Relaxed structures from a DFT study of the reaction H* + H* → H2(g) (recombinative desorption) at neighbouring atoms of two dimers in one row (Si-H and Si-H) on otherwise clean Si(001)-2×1, strained by +3.0% in its plane

They can include metastable forms and reference structures, such as a clean host or a free molecule. Learned potentials proposed many of the starting structures, and made any amorphous part.

A slab (H32Si112), relaxed in r2SCAN+rVV10 with the first 64 atoms held:
144
Lattice="15.836 0 0 0 15.836 0 0 0 25" pbc="T T F"
H 1.98 0.826 6
H 5.939 0.826 6
H 9.898 0.826 6
H 13.857 0.826 6
H 1.98 3.134 6
H 5.939 3.134 6
H 9.898 3.134 6
H 13.857 3.134 6
H 1.98 4.785 6
H 5.939 4.785 6
H 9.898 4.785 6
H 13.857 4.785 6
H 1.98 7.093 6
H 5.939 7.093 6
H 9.898 7.093 6
H 13.857 7.093 6
H 1.98 8.743 6
H 5.939 8.743 6
H 9.898 8.743 6
H 13.857 8.743 6
H 1.98 11.052 6
H 5.939 11.052 6
H 9.898 11.052 6
H 13.857 11.052 6
H 1.98 12.703 6
H 5.939 12.703 6
H 9.898 12.703 6
H 13.857 12.703 6
H 1.98 15.011 6
H 5.939 15.011 6
H 9.898 15.011 6
H 13.857 15.011 6
Si 1.98 1.98 6.942
Si 5.939 1.98 6.942
Si 9.898 1.98 6.942
Si 13.857 1.98 6.942
Si 1.98 5.939 6.942
Si 5.939 5.939 6.942
Si 9.898 5.939 6.942
Si 13.857 5.939 6.942
Si 1.98 9.898 6.942
Si 5.939 9.898 6.942
Si 9.898 9.898 6.942
Si 13.857 9.898 6.942
Si 1.98 13.857 6.942
Si 5.939 13.857 6.942
Si 9.898 13.857 6.942
Si 13.857 13.857 6.942
Si 0 1.98 8.273
Si 3.959 1.98 8.273
Si 7.918 1.98 8.273
Si 11.877 1.98 8.273
Si 0 5.939 8.273
Si 3.959 5.939 8.273
Si 7.918 5.939 8.273
Si 11.877 5.939 8.273
Si 0 9.898 8.273
Si 3.959 9.898 8.273
Si 7.918 9.898 8.273
Si 11.877 9.898 8.273
Si 0 13.857 8.273
Si 3.959 13.857 8.273
Si 7.918 13.857 8.273
Si 11.877 13.857 8.273
Si 4.01 0 9.603
Si 7.902 0.001 9.6
Si 11.933 0.002 9.593
Si 15.824 0.002 9.602
Si 3.971 3.959 9.602
Si 7.859 3.959 9.595
Si 11.891 3.959 9.603
Si 15.777 3.959 9.597
Si 4.01 7.918 9.603
Si 7.903 7.917 9.601
Si 11.933 7.916 9.594
Si 15.823 7.916 9.602
Si 3.975 11.877 9.601
Si 7.859 11.877 9.597
Si 11.893 11.877 9.601
Si 15.792 11.877 9.603
Si 2.004 0.01 10.841
Si 9.929 0.002 10.82
Si 1.945 3.96 10.823
Si 9.864 3.959 10.822
Si 2.005 7.908 10.839
Si 9.928 7.916 10.821
Si 1.962 11.877 10.84
Si 9.866 11.877 10.821
Si 5.964 0.004 11.031
Si 13.879 0.011 11.024
Si 5.914 3.959 11.028
Si 13.831 3.959 11.034
Si 5.964 7.914 11.031
Si 13.879 7.907 11.024
Si 5.914 11.877 11.033
Si 13.837 11.877 11.028
Si 1.974 1.99 12.115
Si 9.898 1.98 12.106
Si 1.975 5.929 12.114
Si 9.898 5.938 12.107
Si 1.999 9.897 12.12
Si 9.898 9.896 12.103
Si 1.999 13.855 12.121
Si 9.898 13.858 12.102
Si 5.94 1.985 12.415
Si 13.86 1.981 12.422
Si 5.939 5.933 12.415
Si 13.86 5.936 12.422
Si 5.946 9.893 12.413
Si 13.839 9.886 12.399
Si 5.947 13.862 12.413
Si 13.838 13.867 12.4
Si 3.837 1.906 13.619
Si 11.751 1.883 13.621
Si 0.124 2.102 13.637
Si 8.044 2.078 13.621
Si 0.124 5.817 13.637
Si 8.043 5.84 13.621
Si 3.837 6.015 13.62
Si 11.752 6.033 13.62
Si 3.85 9.792 13.62
Si 11.746 9.795 13.62
Si 0.105 9.906 13.589
Si 8.048 9.992 13.617
Si 0.103 13.847 13.589
Si 8.049 13.762 13.618
Si 3.85 13.958 13.619
Si 11.746 13.96 13.62
Si 8.927 0.003 14.331
Si 1.031 0.051 14.313
Si 2.935 3.961 14.326
Si 10.871 3.958 14.331
Si 1.036 7.867 14.314
Si 8.926 7.915 14.328
Si 10.875 11.877 14.325
Si 3.146 11.876 14.438
Si 0.855 11.877 14.641
Si 3.251 0.016 14.958
Si 11.153 0.004 14.977
Si 0.707 3.96 15.035
Si 8.645 3.959 14.972
Si 3.256 7.903 14.967
Si 11.151 7.914 14.973
Si 8.651 11.877 14.963
